Relaxed crystal structures

Tc2O3 (R-3c), relaxed in r2SCAN:
{"group": "R-3c", "cell": {"a": 4.615, "c": 16.61}, "sites": [["Tc", "12c", 0, 0, 0.1597], ["O", "18e", 0.3233, 0, 0.25]]}
